Relaxed surfaces of ZnMgAs2Cs2 (P-4m2)

Miller indices refer to the conventional cell with roughly a = 4.5 Å, c = 8.8 Å. A slab's termination, or an adsorbate's site, needn't be the most stable one. Unless it was free, the lattice is the bulk crystal's, which may come from another functional.

A (001) slab (4 As, 4 Cs, 2 Mg and 2 Zn atoms), relaxed in r2SCAN+rVV10:
12
Lattice="4.4723 0 0 0 4.4723 0 0 0 31.107" pbc="T T F"
Cs 0 2.236 8.146
As 2.236 0 9.802
Zn 0 0 11.235
Mg 2.236 2.236 11.236
As 0 2.236 12.678
Cs 2.236 0 14.297
Cs 0 2.236 16.81
As 2.236 0 18.429
Zn 0 0 19.872
Mg 2.236 2.236 19.871
As 0 2.236 21.305
Cs 2.236 0 22.961

A (001) slab (6 As, 6 Cs, 3 Mg and 3 Zn atoms), relaxed in r2SCAN+rVV10 with the first 6 atoms held:
18
Lattice="4.4723 0 0 0 4.4723 0 0 0 39.7215" pbc="T T F"
Cs 0 2.236 16.804
As 2.236 0 18.423
Zn 0 0 19.861
Mg 2.236 2.236 19.861
As 0 2.236 21.299
Cs 2.236 0 22.917
Cs 0 2.236 8.146
As 2.236 0 9.802
Zn 0 0 11.235
Mg 2.236 2.236 11.236
As 0 2.236 12.678
Cs 2.236 0 14.297
Cs 0 2.236 25.425
As 2.236 0 27.044
Zn 0 0 28.487
Mg 2.236 2.236 28.485
As 0 2.236 29.92
Cs 2.236 0 31.576
